Relaxed surfaces of TiTaC (C2/m)

Miller indices refer to the conventional cell with roughly a = 11.3 Å, b = 3.1 Å, c = 5.3 Å, beta = 119.0°. A slab's termination, or an adsorbate's site, needn't be the most stable one. Unless it was free, the lattice is the bulk crystal's, which may come from another functional.

A (100) slab (6 C, 6 Ta and 6 Ti atoms), relaxed in r2SCAN:
18
Lattice="3.1168 0 0 0 5.2651 0 0 0 27.1788" pbc="T T F"
Ti 1.558 1.297 7.549
Ta 0 3.941 7.517
C 0 2.181 8.68
C 1.558 4.815 8.689
Ti 0 0.427 9.892
Ta 1.558 3.056 9.934
Ta 1.558 0.668 12.355
Ti 0 3.301 12.404
C 0 1.544 13.58
C 1.558 4.179 13.599
Ti 1.558 2.422 14.774
Ta 0 5.055 14.824
Ta 0 2.667 17.245
Ti 1.558 0.031 17.287
C 0 0.908 18.489
C 1.558 3.542 18.499
Ti 0 4.426 19.629
Ta 1.558 1.782 19.662

A (100) slab (4 C, 4 Ta and 4 Ti atoms), relaxed in RPBE:
12
Lattice="3.1453 0 0 0 5.3074 0 0 0 22.3347" pbc="T T F"
Ta 0 3.934 7.523
Ti 1.573 1.273 7.551
C 0 2.163 8.686
C 1.573 4.821 8.696
Ti 0 0.398 9.902
Ta 1.573 3.043 9.945
Ta 1.573 0.354 12.39
Ti 0 3 12.433
C 0 1.234 13.649
C 1.573 3.884 13.638
Ti 1.573 2.124 14.784
Ta 0 4.771 14.812

A (100) slab with H added as an adsorbate (8 C, 1 H, 8 Ta and 8 Ti atoms), relaxed in RPBE with the first 12 atoms held:
25
Lattice="3.1453 5.3074 0 -3.1453 5.3074 0 0 0 22.3347" pbc="T T F"
Ta 0 3.934 6.273
Ti -1.573 6.581 6.301
Ti 1.573 6.581 6.301
Ta 0 9.241 6.273
C 0 2.163 7.436
C -1.573 4.821 7.446
C 1.573 4.821 7.446
C 0 7.471 7.436
Ti 0 0.398 8.652
Ta -1.573 3.043 8.695
Ta 1.573 3.043 8.695
Ti 0 5.705 8.652
Ta -1.573 5.69 11.137
Ta 1.573 5.688 11.141
Ti 0 3.033 11.186
Ti 0 8.341 11.186
C 0 1.269 12.401
C -1.573 3.916 12.401
C 1.573 3.902 12.361
C 0 6.576 12.401
Ti -1.573 7.476 13.53
Ti 1.573 7.456 13.542
Ta 0.013 4.802 13.561
Ta -0.013 10.11 13.561
H -1.573 5.652 14.569

A (100) slab with H added as an adsorbate (8 C, 1 H, 8 Ta and 8 Ti atoms), relaxed in RPBE with the first 12 atoms held:
25
Lattice="3.1453 5.3074 0 -3.1453 5.3074 0 0 0 22.3347" pbc="T T F"
Ta 0 3.934 6.273
Ti -1.573 6.581 6.301
Ti 1.573 6.581 6.301
Ta 0 9.241 6.273
C 0 2.163 7.436
C -1.573 4.821 7.446
C 1.573 4.821 7.446
C 0 7.471 7.436
Ti 0 0.398 8.652
Ta -1.573 3.043 8.695
Ta 1.573 3.043 8.695
Ti 0 5.705 8.652
Ta -1.565 5.723 11.142
Ta 1.565 5.723 11.142
Ti 0 3.06 11.179
Ti 0 8.366 11.189
C 0 1.29 12.388
C -1.573 3.944 12.393
C 1.573 3.944 12.393
C 0 6.62 12.392
Ti -1.587 7.489 13.542
Ti 1.587 7.489 13.542
Ta 0 4.824 13.564
Ta 0 10.144 13.558
H 0 3.054 14.546
